Relaxed structures from a DFT study of CH3NHCH2 adsorbed on Mo(110)

They can include metastable forms and reference structures, such as a clean host or a free molecule. Learned potentials proposed many of the starting structures, and made any amorphous part.

A slab (C2H6Mo64N), relaxed in rev-vdW-DF2 with the first 32 atoms held:
73
Lattice="10.9074 0 0 -3.6358 10.2836 0 0 0 25" pbc="T T F"
Mo 0 0 6
Mo 2.727 0 6
Mo 5.454 0 6
Mo 8.181 0 6
Mo -0.909 2.571 6
Mo 1.818 2.571 6
Mo 4.545 2.571 6
Mo 7.272 2.571 6
Mo -1.818 5.142 6
Mo 0.909 5.142 6
Mo 3.636 5.142 6
Mo 6.363 5.142 6
Mo -2.727 7.713 6
Mo 0 7.713 6
Mo 2.727 7.713 6
Mo 5.454 7.713 6
Mo 0.909 1.285 8.226
Mo 3.636 1.285 8.226
Mo 6.363 1.285 8.226
Mo 9.089 1.285 8.226
Mo 0 3.856 8.226
Mo 2.727 3.856 8.226
Mo 5.454 3.856 8.226
Mo 8.181 3.856 8.226
Mo -0.909 6.427 8.226
Mo 1.818 6.427 8.226
Mo 4.545 6.427 8.226
Mo 7.272 6.427 8.226
Mo -1.818 8.998 8.226
Mo 0.909 8.998 8.226
Mo 3.636 8.998 8.226
Mo 6.363 8.998 8.226
Mo 5.454 0 10.467
Mo 8.179 -0.001 10.458
Mo 10.904 0.001 10.463
Mo 1.818 2.571 10.457
Mo 4.547 2.574 10.466
Mo 7.273 2.558 10.457
Mo 9.995 2.569 10.461
Mo 0.909 5.147 10.461
Mo 3.633 5.145 10.461
Mo 6.37 5.136 10.46
Mo 9.082 5.148 10.464
Mo -2.718 7.707 10.463
Mo 0.013 7.717 10.456
Mo 2.727 7.715 10.458
Mo 5.462 7.706 10.464
Mo -0.911 10.283 10.465
Mo 0.915 1.282 12.613
Mo 3.637 1.283 12.601
Mo 6.375 1.288 12.605
Mo 9.091 1.308 12.608
Mo 0.057 3.813 12.585
Mo 5.433 3.848 12.581
Mo 2.73 3.851 12.61
Mo 8.205 3.857 12.626
Mo -0.899 6.402 12.629
Mo 1.799 6.419 12.608
Mo 4.515 6.426 12.582
Mo -1.819 9.023 12.584
Mo 0.909 8.986 12.604
Mo 3.635 8.999 12.599
Mo 6.357 9.029 12.582
Mo 7.258 6.429 12.694
C 8.509 5.596 14.414
H 8.433 4.553 14.813
H -1.408 5.988 14.779
N 7.389 6.415 14.9
H 7.721 7.331 15.219
H 6.13 4.835 15.468
C 6.462 5.806 15.864
H 5.582 6.455 15.971
H 6.948 5.661 16.844

A slab (C2H6Mo64N), relaxed in rev-vdW-DF2 with the first 32 atoms held:
73
Lattice="10.9074 0 0 -3.6358 10.2836 0 0 0 25" pbc="T T F"
Mo 0 0 6
Mo 2.727 0 6
Mo 5.454 0 6
Mo 8.181 0 6
Mo -0.909 2.571 6
Mo 1.818 2.571 6
Mo 4.545 2.571 6
Mo 7.272 2.571 6
Mo -1.818 5.142 6
Mo 0.909 5.142 6
Mo 3.636 5.142 6
Mo 6.363 5.142 6
Mo -2.727 7.713 6
Mo 0 7.713 6
Mo 2.727 7.713 6
Mo 5.454 7.713 6
Mo 0.909 1.285 8.226
Mo 3.636 1.285 8.226
Mo 6.363 1.285 8.226
Mo 9.089 1.285 8.226
Mo 0 3.856 8.226
Mo 2.727 3.856 8.226
Mo 5.454 3.856 8.226
Mo 8.181 3.856 8.226
Mo -0.909 6.427 8.226
Mo 1.818 6.427 8.226
Mo 4.545 6.427 8.226
Mo 7.272 6.427 8.226
Mo -1.818 8.998 8.226
Mo 0.909 8.998 8.226
Mo 3.636 8.998 8.226
Mo 6.363 8.998 8.226
Mo 5.458 0.009 10.448
Mo 0 0 10.453
Mo -0.907 2.571 10.467
Mo 1.819 2.57 10.454
Mo 4.546 2.572 10.461
Mo 7.273 2.571 10.469
Mo 0.903 5.145 10.471
Mo 3.636 5.144 10.456
Mo 6.362 5.141 10.461
Mo 9.08 5.14 10.458
Mo 0.002 7.709 10.473
Mo 2.719 7.722 10.471
Mo 5.452 7.711 10.46
Mo 8.177 7.707 10.464
Mo -0.897 10.281 10.462
Mo 4.545 10.282 10.463
Mo 0.912 1.28 12.612
Mo 3.637 1.282 12.59
Mo 6.367 1.292 12.6
Mo 9.086 1.284 12.599
Mo 0.009 3.824 12.585
Mo 2.717 3.859 12.597
Mo 5.455 3.858 12.597
Mo 8.178 3.869 12.608
Mo 1.82 6.389 12.624
Mo 4.539 6.429 12.598
Mo 7.287 6.432 12.604
Mo -1.879 9.028 12.574
Mo 3.647 8.997 12.59
Mo 6.354 8.998 12.608
Mo -0.917 6.461 12.653
Mo 0.893 9.017 12.693
C 0.588 7.048 14.453
H -0.407 6.639 14.796
N 0.687 8.484 14.842
H 1.337 6.455 15.024
H -0.223 8.825 15.17
H 2.702 8.468 15.453
C 1.726 8.798 15.841
H 1.759 9.885 15.99
H 1.521 8.288 16.797

A slab (C2H6Mo64N), relaxed in rev-vdW-DF2 with the first 32 atoms held:
73
Lattice="10.9074 0 0 -3.6358 10.2836 0 0 0 25" pbc="T T F"
Mo 0 0 6
Mo 2.727 0 6
Mo 5.454 0 6
Mo 8.181 0 6
Mo -0.909 2.571 6
Mo 1.818 2.571 6
Mo 4.545 2.571 6
Mo 7.272 2.571 6
Mo -1.818 5.142 6
Mo 0.909 5.142 6
Mo 3.636 5.142 6
Mo 6.363 5.142 6
Mo -2.727 7.713 6
Mo 0 7.713 6
Mo 2.727 7.713 6
Mo 5.454 7.713 6
Mo 0.909 1.285 8.226
Mo 3.636 1.285 8.226
Mo 6.363 1.285 8.226
Mo 9.089 1.285 8.226
Mo 0 3.856 8.226
Mo 2.727 3.856 8.226
Mo 5.454 3.856 8.226
Mo 8.181 3.856 8.226
Mo -0.909 6.427 8.226
Mo 1.818 6.427 8.226
Mo 4.545 6.427 8.226
Mo 7.272 6.427 8.226
Mo -1.818 8.998 8.226
Mo 0.909 8.998 8.226
Mo 3.636 8.998 8.226
Mo 6.363 8.998 8.226
Mo 7.281 2.578 10.448
Mo 0 0.001 10.454
Mo 5.45 0.002 10.473
Mo 8.173 0.01 10.461
Mo -0.908 2.572 10.462
Mo 1.822 2.572 10.456
Mo 4.558 2.566 10.473
Mo -1.818 5.143 10.467
Mo 0.909 5.142 10.463
Mo 3.635 5.139 10.459
Mo 6.363 5.142 10.463
Mo -2.727 7.713 10.465
Mo 0 7.703 10.457
Mo 2.722 7.709 10.465
Mo 5.453 7.713 10.454
Mo -0.905 10.279 10.469
Mo 0.916 1.274 12.595
Mo 3.597 1.268 12.634
Mo 9.081 1.288 12.591
Mo 2.738 3.848 12.601
Mo 0.001 3.858 12.596
Mo 5.449 3.875 12.584
Mo 8.182 3.862 12.605
Mo -0.899 6.426 12.608
Mo 1.818 6.442 12.602
Mo 4.545 6.423 12.606
Mo 7.274 6.42 12.6
Mo -1.852 8.99 12.585
Mo 0.936 9.002 12.644
Mo 3.676 8.96 12.585
Mo 6.359 8.998 12.604
Mo 6.404 1.258 12.693
C 4.575 0.346 14.477
N 5.886 0.956 14.839
H 0.974 9.542 14.775
H 3.756 0.764 15.103
H 5.714 1.9 15.204
H 3.281 9.486 15.392
C 6.701 0.199 15.809
H 7.654 0.721 15.967
H 6.164 0.083 16.766

A slab (C2H6Mo64N), relaxed in rev-vdW-DF2 with the first 32 atoms held:
73
Lattice="10.9074 0 0 -3.6358 10.2836 0 0 0 25" pbc="T T F"
Mo 0 0 6
Mo 2.727 0 6
Mo 5.454 0 6
Mo 8.181 0 6
Mo -0.909 2.571 6
Mo 1.818 2.571 6
Mo 4.545 2.571 6
Mo 7.272 2.571 6
Mo -1.818 5.142 6
Mo 0.909 5.142 6
Mo 3.636 5.142 6
Mo 6.363 5.142 6
Mo -2.727 7.713 6
Mo 0 7.713 6
Mo 2.727 7.713 6
Mo 5.454 7.713 6
Mo 0.909 1.285 8.226
Mo 3.636 1.285 8.226
Mo 6.363 1.285 8.226
Mo 9.089 1.285 8.226
Mo 0 3.856 8.226
Mo 2.727 3.856 8.226
Mo 5.454 3.856 8.226
Mo 8.181 3.856 8.226
Mo -0.909 6.427 8.226
Mo 1.818 6.427 8.226
Mo 4.545 6.427 8.226
Mo 7.272 6.427 8.226
Mo -1.818 8.998 8.226
Mo 0.909 8.998 8.226
Mo 3.636 8.998 8.226
Mo 6.363 8.998 8.226
Mo 2.718 7.705 10.447
Mo 2.727 -0.001 10.453
Mo 10.904 0.004 10.469
Mo -0.909 2.581 10.457
Mo 1.819 2.57 10.465
Mo 4.546 2.571 10.454
Mo 7.276 2.574 10.465
Mo -1.818 5.142 10.463
Mo 0.909 5.14 10.467
Mo 3.636 5.142 10.463
Mo 6.363 5.145 10.459
Mo -0.001 7.711 10.462
Mo 5.44 7.717 10.473
Mo 8.176 7.712 10.457
Mo 1.825 10.273 10.461
Mo 4.549 10.282 10.473
Mo 0.944 1.294 12.584
Mo 3.64 1.286 12.604
Mo 6.323 1.323 12.585
Mo 9.062 1.282 12.644
Mo 8.181 3.841 12.602
Mo -0.01 3.857 12.608
Mo 2.725 3.863 12.6
Mo 5.453 3.861 12.606
Mo -0.91 6.426 12.596
Mo 1.817 6.421 12.605
Mo 4.55 6.409 12.584
Mo 7.261 6.436 12.601
Mo -1.824 9.01 12.595
Mo 0.917 8.996 12.591
Mo 6.402 9.017 12.635
Mo 3.594 9.026 12.693
C 5.426 9.938 14.48
H 9.02 0.742 14.775
N 4.117 9.323 14.838
H 6.245 9.526 15.11
H 4.291 8.377 15.198
H 6.713 0.786 15.4
C 3.3 10.072 15.812
H 2.351 9.544 15.97
H 3.838 10.187 16.769

A slab (C2H6Mo64N), relaxed in rev-vdW-DF2 with the first 32 atoms held:
73
Lattice="10.9074 0 0 -3.6358 10.2836 0 0 0 25" pbc="T T F"
Mo 0 0 6
Mo 2.727 0 6
Mo 5.454 0 6
Mo 8.181 0 6
Mo -0.909 2.571 6
Mo 1.818 2.571 6
Mo 4.545 2.571 6
Mo 7.272 2.571 6
Mo -1.818 5.142 6
Mo 0.909 5.142 6
Mo 3.636 5.142 6
Mo 6.363 5.142 6
Mo -2.727 7.713 6
Mo 0 7.713 6
Mo 2.727 7.713 6
Mo 5.454 7.713 6
Mo 0.909 1.285 8.226
Mo 3.636 1.285 8.226
Mo 6.363 1.285 8.226
Mo 9.089 1.285 8.226
Mo 0 3.856 8.226
Mo 2.727 3.856 8.226
Mo 5.454 3.856 8.226
Mo 8.181 3.856 8.226
Mo -0.909 6.427 8.226
Mo 1.818 6.427 8.226
Mo 4.545 6.427 8.226
Mo 7.272 6.427 8.226
Mo -1.818 8.998 8.226
Mo 0.909 8.998 8.226
Mo 3.636 8.998 8.226
Mo 6.363 8.998 8.226
Mo 0.9 5.135 10.448
Mo 0.001 -0.001 10.465
Mo 2.728 -0.001 10.454
Mo 5.459 0.004 10.465
Mo 8.181 0.01 10.457
Mo -0.909 2.569 10.467
Mo 1.818 2.571 10.463
Mo 4.545 2.574 10.459
Mo 7.271 2.571 10.463
Mo 3.622 5.146 10.473
Mo 6.359 5.141 10.456
Mo 9.089 5.14 10.462
Mo -2.726 7.712 10.454
Mo 0.007 7.703 10.461
Mo 2.731 7.711 10.473
Mo 5.45 7.717 10.469
Mo 0.907 1.292 12.6
Mo 3.635 1.29 12.606
Mo 6.363 1.27 12.602
Mo 9.08 1.286 12.609
Mo 2.732 3.837 12.584
Mo -0.002 3.85 12.605
Mo 5.443 3.865 12.601
Mo 8.179 3.855 12.596
Mo -0.901 6.425 12.591
Mo 4.584 6.445 12.635
Mo 7.265 6.439 12.595
Mo -1.813 8.999 12.604
Mo 0.869 9.036 12.585
Mo 3.608 8.994 12.644
Mo 6.397 9.007 12.585
Mo 1.776 6.455 12.693
C 3.608 7.367 14.479
N 2.298 6.753 14.839
H 3.567 8.455 14.774
H 4.427 6.954 15.11
H 2.472 5.808 15.2
H 1.261 8.502 15.396
C 1.481 7.504 15.81
H 0.53 6.978 15.967
H 2.017 7.62 16.768
